Relaxed surfaces of Ag (P63/mmc)

Miller indices refer to the conventional cell with roughly a = 2.9 Å, c = 9.5 Å. A slab's termination, or an adsorbate's site, needn't be the most stable one. Unless it was free, the lattice is the bulk crystal's, which may come from another functional.

A (0001) slab with O added as an adsorbate (Ag28O), relaxed in r2SCAN with the first 14 atoms held:
29
Lattice="-1.4501 7.535 0 -7.2506 2.5117 0 0 0 21.5279" pbc="T T F"
Ag -1.45 0.837 5.967
Ag -5.8 3.349 5.967
Ag -2.9 3.349 5.967
Ag -7.251 5.861 5.967
Ag -4.35 5.861 5.967
Ag -1.45 5.861 5.967
Ag -5.8 8.372 5.967
Ag 0 0 8.326
Ag -4.35 2.512 8.326
Ag -1.45 2.512 8.326
Ag -5.8 5.023 8.326
Ag -2.9 5.023 8.326
Ag -7.251 7.535 8.326
Ag -4.35 7.535 8.326
Ag -2.889 1.661 10.684
Ag -7.268 4.183 10.684
Ag -4.35 4.186 10.67
Ag -1.458 4.164 10.69
Ag -5.778 6.702 10.69
Ag -2.894 6.714 10.684
Ag -7.265 9.227 10.69
Ag -4.341 2.519 13.01
Ag -5.799 5.012 13.01
Ag -2.911 5.028 13.01
Ag -7.251 7.535 12.994
Ag -1.46 2.628 13.093
Ag -4.446 7.468 13.093
Ag -8.595 9.997 13.093
O -1.45 0.837 14.229

A (0001) slab with O added as an adsorbate (Ag28O), relaxed in r2SCAN with the first 14 atoms held:
29
Lattice="-1.4501 7.535 0 -7.2506 2.5117 0 0 0 21.5279" pbc="T T F"
Ag -1.45 0.837 5.967
Ag -5.8 3.349 5.967
Ag -2.9 3.349 5.967
Ag -7.251 5.861 5.967
Ag -4.35 5.861 5.967
Ag -1.45 5.861 5.967
Ag -5.8 8.372 5.967
Ag 0 0 8.326
Ag -4.35 2.512 8.326
Ag -1.45 2.512 8.326
Ag -5.8 5.023 8.326
Ag -2.9 5.023 8.326
Ag -7.251 7.535 8.326
Ag -4.35 7.535 8.326
Ag -2.9 1.674 10.71
Ag -7.273 4.199 10.679
Ag -4.35 4.16 10.679
Ag -1.431 4.17 10.684
Ag -5.778 6.711 10.679
Ag -2.923 6.689 10.684
Ag -7.247 9.234 10.684
Ag -5.8 5.023 12.983
Ag -2.892 5.024 13.012
Ag -7.255 7.541 13.012
Ag -1.453 7.528 13.012
Ag -4.45 2.557 13.118
Ag -1.361 2.576 13.118
Ag -4.339 7.426 13.118
O -2.9 1.674 14.271

A (0001) slab with O2H added as an adsorbate (Ag28HO2), relaxed in r2SCAN with the first 14 atoms held:
31
Lattice="-1.4501 7.535 0 -7.2506 2.5117 0 0 0 21.5279" pbc="T T F"
Ag -1.45 0.837 5.967
Ag -5.8 3.349 5.967
Ag -2.9 3.349 5.967
Ag -7.251 5.861 5.967
Ag -4.35 5.861 5.967
Ag -1.45 5.861 5.967
Ag -5.8 8.372 5.967
Ag 0 0 8.326
Ag -4.35 2.512 8.326
Ag -1.45 2.512 8.326
Ag -5.8 5.023 8.326
Ag -2.9 5.023 8.326
Ag -7.251 7.535 8.326
Ag -4.35 7.535 8.326
Ag -2.894 1.677 10.692
Ag -7.273 4.198 10.688
Ag -4.341 4.173 10.695
Ag -1.46 4.181 10.7
Ag -5.8 6.7 10.66
Ag -2.897 6.68 10.68
Ag -7.225 9.222 10.688
Ag -5.807 5.028 13.008
Ag -2.896 5.09 13.046
Ag -7.239 7.522 13.013
Ag -4.362 7.503 13.003
Ag -8.686 10.04 13.016
Ag -4.402 2.484 13.061
Ag -1.389 2.467 13.064
O -2.888 2.66 14.765
O -2.792 4.057 15.239
H -3.563 4.106 15.821
